Relaxed point defects in InScSe2 (R-3m)

Each is one defect in a periodic cell, named by the atoms that it adds and removes. Nearby atoms may have rearranged, and its site needn't be the most stable one. Unless it was free, the lattice is the bulk crystal's, which may come from another functional.

Sc in place of one Se atom (In12Sc13Se23, charge +2, atomic moments summing to 1.8 μB), loosely relaxed in r2SCAN+rVV10:
48
Lattice="-7.7926 2.2495 -7.6089 -1.9481 -7.8733 -7.6089 -9.7407 1.1248 7.6089" pbc="T T T"
Sc -9.649 -3.228 -11.503
Se -5.792 -5.588 -9.916
Se -11.583 -2.193 -9.906
Se -7.735 -2.228 -9.908
In -9.535 -5.508 -9.473
In -9.587 -1.005 -7.689
In -4.047 -4.6 -7.629
In -15.499 -4.425 -7.621
In -6.003 -1.199 -7.644
In -11.337 -3.925 -7.374
Se -17.463 -3.332 -5.362
Se -7.667 -6.697 -5.288
Se -3.784 -6.712 -5.301
Se -13.537 -3.327 -5.344
Se -9.628 -3.293 -5.288
Se -5.762 -3.328 -5.332
Se -11.653 0.022 -5.344
Se -7.706 0.077 -5.306
Sc -9.735 1.126 -3.937
Sc -5.672 1.134 -3.898
Sc -13.561 -5.558 -3.814
Sc -9.643 -5.568 -3.802
Sc -5.727 -5.533 -3.797
Sc -15.537 -2.223 -3.817
Sc -11.623 -2.226 -3.787
Sc -7.654 -2.192 -3.795
Sc -3.821 -2.205 -3.811
Sc -13.58 1.167 -3.783
Se -11.622 -4.471 -2.266
Se -7.705 -4.449 -2.278
Se -13.603 -1.108 -2.277
Se -5.74 -1.058 -2.294
Se -1.849 -1.07 -2.311
Se -15.527 2.291 -2.266
Se -9.66 -1.046 -2.224
Se -11.581 2.276 -2.219
Sc -9.834 1.069 -0.588
In -3.715 0.081 -0.093
In -11.586 -6.688 -0.033
In -9.635 -3.341 -0.013
In -5.767 -3.328 -0.035
In -12.264 -0.335 0.152
In -7.131 0.018 0.246
Se -9.632 1.186 2.145
Se -11.604 -2.181 2.215
Se -13.531 1.166 2.213
Se -7.701 -2.186 2.266
Sc -9.646 -1.097 3.797

Sc in place of one Se atom (In12Sc13Se23, charge +4, atomic moments summing to 0.5 μB), relaxed in r2SCAN+rVV10:
48
Lattice="-7.7926 2.2495 -7.6089 -1.9481 -7.8733 -7.6089 -9.7407 1.1248 7.6089" pbc="T T T"
Sc -9.696 -3.211 -11.666
Se -11.54 -2.221 -9.956
Se -5.975 -5.614 -9.898
Se -7.847 -2.371 -9.892
In -8.966 -5.188 -9.201
In -9.627 -1.011 -7.702
In -4.086 -4.613 -7.601
In -15.481 -4.419 -7.639
In -6.031 -1.233 -7.609
In -11.414 -3.93 -7.15
Se -3.809 -6.745 -5.351
Se -17.451 -3.324 -5.433
Se -5.782 -3.34 -5.356
Se -11.717 -0.016 -5.358
Se -7.748 0.071 -5.357
Se -13.559 -3.313 -5.294
Se -7.669 -6.711 -5.227
Se -9.642 -3.289 -5.228
Sc -9.817 1.079 -4.052
Sc -5.684 1.083 -4.063
Sc -13.58 -5.578 -3.811
Sc -9.652 -5.574 -3.751
Sc -5.704 -5.527 -3.81
Sc -15.579 -2.248 -3.801
Sc -7.638 -2.176 -3.809
Sc -3.851 -2.224 -3.846
Sc -11.64 -2.227 -3.735
Sc -13.589 1.154 -3.73
Se -7.698 -4.444 -2.289
Se -1.877 -1.086 -2.33
Se -5.743 -1.008 -2.347
Se -11.664 -4.473 -2.248
Se -13.614 -1.115 -2.195
Se -9.582 -0.927 -2.232
Se -15.548 2.257 -2.246
Se -11.442 2.285 -2.231
Sc -9.702 1.149 -0.565
In -5.797 -3.343 -0.176
In -11.602 -6.699 -0.065
In -3.746 0.047 -0.087
In -9.621 -3.327 -0.029
In -12.136 -0.263 0.032
In -7.177 -0.043 0.469
Se -11.605 -2.147 2.132
Se -13.505 1.146 2.13
Se -9.646 1.18 2.16
Se -7.698 -2.209 2.315
Sc -9.672 -1.099 3.799

Sc in place of one Se atom (In12Sc13Se23, charge -2, atomic moments summing to 0.6 μB), loosely relaxed in r2SCAN+rVV10:
48
Lattice="-7.7926 2.2495 -7.6089 -1.9481 -7.8733 -7.6089 -9.7407 1.1248 7.6089" pbc="T T T"
Se -11.736 -4.653 -12.776
Sc -9.757 -3.451 -11.431
Se -5.772 -5.713 -10.158
Se -7.788 -2.265 -9.924
Se -11.611 -2.266 -9.796
In -9.688 -5.759 -9.492
Sc -9.471 -3.21 -8.079
In -7.47 -5.563 -7.732
In -11.892 -4.929 -7.676
In -4.194 -4.724 -7.561
In -15.518 -4.553 -7.532
In -5.977 -1.324 -7.548
In -10.082 -0.311 -7.451
Se -9.714 -3.468 -5.357
Se -17.567 -3.448 -5.384
Se -13.601 -3.358 -5.35
Se -5.834 -3.53 -5.257
Se -7.848 -0.097 -5.332
Se -7.798 -6.884 -5.096
Se -11.768 -0.104 -5.093
Sc -13.574 -5.691 -3.99
Sc -15.566 -2.3 -3.879
Sc -5.833 1.017 -3.896
Sc -9.755 -5.722 -3.76
Sc -7.745 -2.339 -3.762
Sc -3.893 -2.311 -3.844
Sc -5.857 -5.711 -3.673
Sc -11.68 -2.357 -3.716
Sc -9.749 0.968 -3.653
Sc -13.713 1.011 -3.633
Se -1.918 -1.142 -2.495
Se -11.709 -4.615 -2.267
Se -5.808 -1.199 -2.312
Se -7.791 -4.561 -2.197
Se -13.689 -1.27 -2.157
Se -9.694 -1.307 -2.224
Se -11.724 2.115 -2.156
Se -15.69 2.169 -2.18
In -9.699 -3.422 0.049
In -5.81 -3.298 -0.043
In -11.592 -0.224 0.012
In -0.077 -0.004 -0.025
In -3.805 -0.009 0.11
Se -13.634 1.014 2.122
Se -11.707 -2.363 2.217
Se -9.626 1.055 2.171
Se -7.768 -2.283 2.276
Sc -9.751 -1.187 3.706

Sc in place of one In atom (In11Sc13Se24, charge +1, atomic moments summing to 0.7 μB), relaxed in r2SCAN+rVV10:
48
Lattice="-7.7926 2.2495 -7.6089 -1.9481 -7.8733 -7.6089 -9.7407 1.1248 7.6089" pbc="T T T"
Sc -9.737 -3.378 -11.57
Se -9.735 -5.623 -10.073
Se -11.681 -2.336 -9.962
Se -5.933 -5.596 -9.931
Se -7.812 -2.342 -9.93
In -7.866 -4.543 -7.682
In -11.65 -4.565 -7.608
In -15.415 -4.537 -7.584
In -3.969 -4.364 -7.603
In -9.798 -1.297 -7.627
In -5.773 -1.262 -7.613
Se -3.832 -6.784 -5.671
Se -17.551 -3.384 -5.651
Se -7.789 0.079 -5.674
Se -11.726 -0.018 -5.368
Se -13.568 -3.425 -5.257
Se -5.852 -3.381 -5.308
Se -7.887 -6.746 -5.231
Se -9.786 -3.454 -5.227
Sc -9.716 1.138 -3.985
Sc -5.842 1.126 -3.958
Sc -15.555 -2.231 -3.869
Sc -5.874 -5.628 -3.849
Sc -7.807 -2.283 -3.845
Sc -11.675 -2.217 -3.768
Sc -13.609 1.128 -3.764
Sc -13.64 -5.628 -3.653
Sc -3.93 -2.272 -3.743
Sc -9.768 -5.641 -3.627
Se -5.916 -1.077 -2.353
Se -9.696 -1.048 -2.385
Se -11.597 2.246 -2.382
Se -13.632 -1.121 -2.305
Se -7.757 -4.484 -2.246
Se -1.932 -1.118 -1.96
Se -11.694 -4.581 -1.937
Se -15.649 2.281 -1.941
In -5.845 -3.377 -0.008
In -9.685 -3.205 0.023
In -4.069 0.037 -0.023
In -7.834 0.063 0.001
In -11.617 0.043 0.059
Se -11.671 -2.16 2.318
Se -7.801 -2.167 2.35
Se -13.549 1.093 2.32
Se -9.749 1.12 2.461
Sc -9.744 -1.124 3.959
Sc -9.743 1.123 7.599

In in place of one Se atom (In13Sc12Se23, charge +1, atomic moments summing to 1.1 μB), loosely relaxed in r2SCAN+rVV10:
48
Lattice="-7.7926 2.2495 -7.6089 -1.9481 -7.8733 -7.6089 -9.7407 1.1248 7.6089" pbc="T T T"
Sc -9.754 -3.278 -11.536
Se -11.693 -2.205 -9.981
Se -5.886 -5.649 -9.909
Se -7.833 -2.277 -9.902
In -9.57 -5.529 -9.391
In -9.761 -1.147 -7.743
In -15.537 -4.453 -7.611
In -7.804 2.242 -7.585
In -11.731 -4.45 -7.547
In -7.871 -4.549 -7.175
Se -17.529 -3.371 -5.383
Se -5.913 -3.411 -5.439
Se -11.724 -0.018 -5.356
Se -7.805 -6.764 -5.33
Se -3.881 -6.776 -5.329
Se -13.63 -3.359 -5.294
Se -9.758 -3.375 -5.332
Se -7.811 0.03 -5.331
Sc -3.873 -2.235 -3.897
Sc -9.846 1.065 -3.913
Sc -5.765 1.062 -3.932
Sc -13.626 -5.616 -3.814
Sc -9.749 -5.628 -3.769
Sc -5.834 -5.635 -3.815
Sc -15.604 -2.261 -3.783
Sc -11.717 -2.25 -3.767
Sc -7.794 -2.232 -3.815
Sc -13.652 1.1 -3.767
Se -5.807 -1.151 -2.372
Se -7.781 -4.492 -2.299
Se -9.722 -1.086 -2.294
Se -1.978 -1.142 -2.31
Se -11.651 2.241 -2.293
Se -11.694 -4.5 -2.243
Se -13.645 -1.131 -2.22
Se -15.59 2.245 -2.242
In -13.643 -3.419 -0.067
In -5.862 -3.388 -0.053
In -15.629 0.021 -0.066
In -11.621 0.037 -0.063
In -3.927 -0.002 -0.135
In -9.674 -3.355 0.001
In -7.763 -0.069 0.054
Se -11.655 -2.215 2.178
Se -13.587 1.138 2.172
Se -7.777 -2.251 2.317
Se -9.698 1.146 2.257
Sc -9.729 -1.121 3.797

In in place of one Se atom (In13Sc12Se23, charge +3), relaxed in r2SCAN+rVV10:
48
Lattice="-7.7926 2.2495 -7.6089 -1.9481 -7.8733 -7.6089 -9.7407 1.1248 7.6089" pbc="T T T"
Sc -9.745 -3.222 -11.613
Se -11.638 -2.264 -9.955
Se -5.935 -5.625 -9.947
Se -7.832 -2.329 -9.945
In -9.752 -5.619 -9.232
In -15.587 -4.484 -7.688
In -9.718 -1.123 -7.716
In -11.683 -4.497 -7.164
In -7.78 -4.492 -7.203
Se -17.551 -3.387 -5.39
Se -13.581 -3.392 -5.404
Se -5.897 -3.403 -5.402
Se -11.736 -0.027 -5.412
Se -3.864 -6.77 -5.345
Se -7.797 -6.739 -5.327
Se -9.736 -3.38 -5.326
Se -7.797 0.035 -5.343
Sc -9.874 1.046 -3.983
Sc -5.718 1.037 -4.003
Sc -15.625 -2.275 -3.856
Sc -13.651 -5.623 -3.797
Sc -5.793 -5.642 -3.796
Sc -11.696 -2.236 -3.784
Sc -7.78 -2.202 -3.794
Sc -3.886 -2.244 -3.844
Sc -13.63 1.112 -3.79
Sc -9.725 -5.614 -3.73
Se -11.719 -4.484 -2.265
Se -7.766 -4.489 -2.289
Se -13.675 -1.145 -2.306
Se -9.716 -1.056 -2.297
Se -5.831 -1.081 -2.344
Se -1.972 -1.139 -2.293
Se -15.584 2.216 -2.267
Se -11.619 2.23 -2.3
In -11.676 0.008 -0.197
In -13.655 -3.401 -0.062
In -9.729 -3.386 -0.08
In -5.844 -3.376 -0.138
In -15.618 0.003 -0.062
In -3.887 0.022 -0.103
In -0.012 -0.011 -0.005
In -7.786 0.009 0.436
Se -11.673 -2.191 2.171
Se -7.782 -2.191 2.199
Se -13.578 1.11 2.171
Se -9.716 1.137 2.291
Sc -9.746 -1.14 3.811

In in place of one Se atom (In13Sc12Se23, charge -1), relaxed in r2SCAN+rVV10:
48
Lattice="-7.7926 2.2495 -7.6089 -1.9481 -7.8733 -7.6089 -9.7407 1.1248 7.6089" pbc="T T T"
Sc -9.766 -3.351 -11.459
Se -5.885 -5.687 -9.813
Se -7.866 -2.26 -9.807
In -9.711 -5.622 -9.386
In -11.876 -4.311 -7.905
In -9.859 -1.197 -7.697
In -19.421 -4.459 -7.555
In -13.727 -1.188 -7.567
In -15.335 -4.34 -7.536
In -8.008 -4.624 -7.287
Se -5.939 -3.428 -5.567
Se -7.85 -6.794 -5.355
Se -3.885 -6.771 -5.385
Se -9.808 -3.395 -5.356
Se -7.807 0.029 -5.387
Se -17.498 -3.353 -5.337
Se -11.735 -0.019 -5.337
Se -13.681 -3.347 -5.137
Se -15.585 -0.055 -5.134
Sc -3.835 -2.22 -4.008
Sc -5.863 -5.631 -3.917
Sc -7.806 -2.258 -3.92
Sc -9.789 1.102 -3.886
Sc -5.829 1.09 -3.856
Sc -9.756 -5.63 -3.761
Sc -11.721 -2.25 -3.752
Sc -13.657 1.1 -3.751
Sc -13.611 -5.618 -3.745
Sc -15.614 -2.268 -3.636
Se -3.946 -4.406 -2.481
Se -5.783 -1.218 -2.487
Se -7.756 -4.477 -2.382
Se -9.724 -1.111 -2.378
Se -11.679 2.255 -2.373
Se -2.013 -1.161 -2.283
Se -11.658 -4.493 -2.205
Se -15.571 2.276 -2.203
Se -13.609 -1.108 -2.15
In -7.711 -0.274 -0.287
In -13.578 -3.401 -0.063
In -4.024 -0.06 -0.095
In -15.584 0.066 -0.064
In -9.475 -3.229 0.075
In -11.43 0.151 0.11
Se -11.593 -2.242 2.176
Se -13.577 1.198 2.172
Se -9.706 1.14 2.351
Sc -9.725 -1.108 3.867

In in place of one Se atom (In13Sc12Se23, charge -3), loosely relaxed in r2SCAN+rVV10:
48
Lattice="-7.7926 2.2495 -7.6089 -1.9481 -7.8733 -7.6089 -9.7407 1.1248 7.6089" pbc="T T T"
Sc -9.748 -3.402 -11.355
Se -11.722 -2.177 -9.969
Se -5.806 -5.692 -9.862
Se -7.833 -2.185 -9.854
In -9.809 -5.67 -9.49
In -11.848 -4.439 -7.939
In -7.792 -4.514 -7.845
In -3.941 -4.483 -7.62
In -19.397 -4.448 -7.582
In -15.329 -4.4 -7.55
In -13.737 -1.203 -7.556
In -9.799 -1.244 -7.562
In -5.853 -1.187 -7.609
Se -7.835 -6.755 -5.365
Se -3.896 -6.747 -5.376
Se -9.768 -3.404 -5.378
Se -5.79 -3.346 -5.356
Se -11.75 -0.026 -5.414
Se -7.786 0.001 -5.386
Se -17.514 -3.362 -5.282
Se -13.7 -3.369 -5.178
Sc -5.86 -5.616 -3.891
Sc -7.788 -2.266 -3.898
Sc -3.841 -2.217 -3.892
Sc -13.614 -5.644 -3.762
Sc -9.746 -5.625 -3.793
Sc -11.707 -2.278 -3.833
Sc -13.672 1.123 -3.821
Sc -9.753 1.116 -3.827
Sc -5.872 1.13 -3.75
Sc -15.602 -2.26 -3.672
Se -7.777 -4.486 -2.358
Se -9.784 -1.177 -2.415
Se -5.8 -1.19 -2.364
Se -11.753 2.234 -2.404
Se -11.658 -4.497 -2.234
Se -13.604 -1.109 -2.211
Se -1.965 -1.132 -2.231
Se -15.573 2.275 -2.226
In -7.827 -0.186 -0.337
In -9.522 -3.188 0.061
In -4.045 0.036 0.054
In -11.477 0.122 0.125
Se -11.624 -2.232 2.225
Se -13.593 1.172 2.219
Se -9.71 1.14 2.325
Se -7.816 -2.308 2.435
Sc -9.744 -1.096 3.851

In in place of one Se atom (In13Sc12Se23, charge +2, atomic moments summing to 0.5 μB), relaxed in r2SCAN+rVV10:
48
Lattice="-7.7926 2.2495 -7.6089 -1.9481 -7.8733 -7.6089 -9.7407 1.1248 7.6089" pbc="T T T"
Sc -9.77 -3.229 -11.569
Se -5.908 -5.625 -9.94
Se -7.819 -2.305 -9.938
Se -11.69 -2.229 -9.939
In -9.4 -5.412 -9.397
In -9.73 -1.14 -7.744
In -15.594 -4.482 -7.647
In -7.818 2.232 -7.593
In -11.669 -4.493 -7.399
In -7.814 -4.516 -7.091
Se -17.568 -3.395 -5.373
Se -13.588 -3.386 -5.385
Se -5.913 -3.411 -5.395
Se -11.718 -0.016 -5.375
Se -7.804 -6.751 -5.325
Se -3.884 -6.777 -5.32
Se -9.748 -3.38 -5.324
Se -7.812 0.027 -5.318
Sc -5.735 1.025 -3.957
Sc -15.618 -2.271 -3.863
Sc -9.855 1.059 -3.919
Sc -13.646 -5.626 -3.825
Sc -5.824 -5.645 -3.779
Sc -11.708 -2.24 -3.779
Sc -7.798 -2.222 -3.78
Sc -3.878 -2.239 -3.843
Sc -13.638 1.103 -3.781
Sc -9.746 -5.627 -3.748
Se -11.726 -4.496 -2.264
Se -7.788 -4.498 -2.272
Se -13.677 -1.15 -2.283
Se -9.727 -1.08 -2.276
Se -5.828 -1.138 -2.329
Se -1.969 -1.137 -2.299
Se -15.599 2.215 -2.264
Se -11.642 2.235 -2.276
In -13.659 -3.413 -0.068
In -5.851 -3.378 -0.086
In -15.632 0.003 -0.069
In -11.674 0.009 -0.124
In -3.903 0.022 -0.129
In -9.728 -3.388 -0.034
In -7.768 0.001 0.17
Se -11.689 -2.195 2.174
Se -7.779 -2.209 2.229
Se -13.593 1.102 2.174
Se -9.709 1.141 2.262
Sc -9.746 -1.136 3.784

In in place of one Se atom (In13Sc12Se23, charge -2, atomic moments summing to 0.6 μB), relaxed in r2SCAN+rVV10:
48
Lattice="-7.7926 2.2495 -7.6089 -1.9481 -7.8733 -7.6089 -9.7407 1.1248 7.6089" pbc="T T T"
Sc -9.763 -3.377 -11.398
Se -5.85 -5.687 -9.807
Se -7.85 -2.225 -9.8
In -9.816 -5.676 -9.453
In -11.879 -4.367 -7.914
In -7.926 -4.587 -7.574
In -19.404 -4.45 -7.568
In -13.74 -1.206 -7.559
In -9.836 -1.202 -7.63
In -15.334 -4.349 -7.54
Se -5.837 -3.371 -5.482
Se -7.843 -6.779 -5.379
Se -3.885 -6.76 -5.389
Se -9.792 -3.399 -5.387
Se -11.753 -0.031 -5.375
Se -7.8 0.019 -5.394
Se -17.507 -3.358 -5.281
Se -13.702 -3.367 -5.139
Sc -3.843 -2.22 -3.959
Sc -5.86 -5.617 -3.928
Sc -7.792 -2.266 -3.933
Sc -9.777 1.108 -3.861
Sc -9.746 -5.624 -3.797
Sc -11.715 -2.264 -3.798
Sc -13.663 1.108 -3.792
Sc -5.857 1.104 -3.795
Sc -13.614 -5.633 -3.737
Sc -15.61 -2.264 -3.629
Se -7.76 -4.479 -2.393
Se -3.946 -4.414 -2.424
Se -9.749 -1.16 -2.408
Se -5.797 -1.212 -2.428
Se -11.728 2.259 -2.398
Se -11.65 -4.497 -2.224
Se -13.602 -1.106 -2.171
Se -1.99 -1.147 -2.247
Se -15.568 2.282 -2.221
In -7.772 -0.247 -0.308
In -13.573 -3.373 -0.035
In -15.555 0.05 -0.033
In -4.022 -0.032 -0.021
In -9.48 -3.219 0.071
In -11.431 0.15 0.101
Se -11.602 -2.244 2.212
Se -13.587 1.195 2.207
Se -9.715 1.136 2.345
Se -7.816 -2.312 2.472
Sc -9.736 -1.102 3.875

In in place of one Sc atom (In13Sc11Se24, charge -2), relaxed in r2SCAN+rVV10:
48
Lattice="-7.7926 2.2495 -7.6089 -1.9481 -7.8733 -7.6089 -9.7407 1.1248 7.6089" pbc="T T T"
Sc -9.725 -3.394 -11.421
Se -9.741 -5.626 -9.856
Se -5.884 -5.62 -9.904
Se -7.811 -2.292 -9.904
Se -11.621 -2.249 -9.859
In -15.617 -4.508 -7.716
In -4 -4.504 -7.727
In -5.893 -1.212 -7.723
In -11.656 -4.494 -7.509
In -7.751 -4.475 -7.466
In -9.685 -1.041 -7.502
Se -7.612 -6.802 -5.412
Se -17.532 -3.379 -5.374
Se -13.624 -3.357 -5.38
Se -9.692 -3.193 -5.411
Se -3.848 -6.756 -5.317
Se -5.853 -3.382 -5.253
Se -11.669 0.008 -5.291
Se -7.771 0.043 -5.314
Sc -13.698 -5.623 -3.86
Sc -15.616 -2.267 -3.859
In -9.738 -5.624 -3.807
Sc -5.781 -5.63 -3.756
Sc -11.689 -2.244 -3.807
Sc -7.763 -2.195 -3.753
Sc -3.895 -2.25 -3.808
Sc -13.629 1.118 -3.808
Sc -9.714 1.137 -3.756
Sc -5.85 1.144 -3.804
Se -1.935 -1.122 -2.362
Se -13.655 -1.139 -2.327
Se -11.869 -4.448 -2.206
Se -7.674 -4.437 -2.181
Se -9.756 -1.129 -2.227
Se -5.809 -1.073 -2.244
Se -15.63 2.062 -2.204
Se -11.697 2.233 -2.23
In -5.761 -3.334 -0.161
In -9.76 -3.407 -0.103
In -7.767 0.032 0.093
In -3.787 0.003 0.111
In -11.763 -0.04 0.155
Se -11.724 -2.303 2.238
Se -7.771 -2.248 2.223
Se -13.7 1.12 2.24
Se -9.853 1.059 2.178
Sc -9.768 -1.184 3.747
In -9.78 1.099 7.461

In in place of one Sc atom (In13Sc11Se24, charge -1, atomic moments summing to 0.6 μB), relaxed in r2SCAN+rVV10:
48
Lattice="-7.7926 2.2495 -7.6089 -1.9481 -7.8733 -7.6089 -9.7407 1.1248 7.6089" pbc="T T T"
Sc -9.727 -3.39 -11.419
Se -9.746 -5.629 -9.868
Se -5.869 -5.625 -9.887
Se -11.65 -2.251 -9.869
Se -7.804 -2.276 -9.888
In -15.593 -4.506 -7.669
In -11.677 -4.496 -7.557
In -9.716 -1.082 -7.554
In -7.783 -4.494 -7.536
Se -7.694 -6.783 -5.378
Se -17.527 -3.375 -5.361
Se -13.63 -3.364 -5.357
Se -9.719 -3.272 -5.38
Se -3.865 -6.749 -5.334
Se -5.846 -3.378 -5.297
Se -11.676 0.005 -5.322
Se -7.776 0.026 -5.331
Sc -13.682 -5.627 -3.835
In -9.738 -5.624 -3.808
Sc -5.8 -5.626 -3.78
Sc -15.603 -2.263 -3.832
Sc -11.692 -2.237 -3.807
Sc -7.77 -2.215 -3.78
Sc -3.893 -2.249 -3.807
Sc -13.626 1.112 -3.808
Sc -9.727 1.132 -3.783
Sc -5.848 1.14 -3.805
Se -13.649 -1.134 -2.299
Se -9.748 -1.126 -2.251
Se -5.825 -1.097 -2.258
Se -1.94 -1.123 -2.315
Se -11.691 2.239 -2.253
Se -11.787 -4.467 -2.241
Se -7.729 -4.468 -2.224
Se -15.604 2.142 -2.238
In -13.683 -3.373 -0.069
In -9.748 -3.389 -0.053
In -5.822 -3.367 -0.092
In -15.605 -0.045 -0.061
In -7.78 0.009 0.044
In -11.706 -0.011 0.089
In -3.844 0 0.064
Se -7.779 -2.251 2.248
Se -13.673 1.122 2.25
Se -9.8 1.09 2.22
Se -11.707 -2.281 2.25
Sc -9.762 -1.164 3.773
In -9.744 1.116 7.529
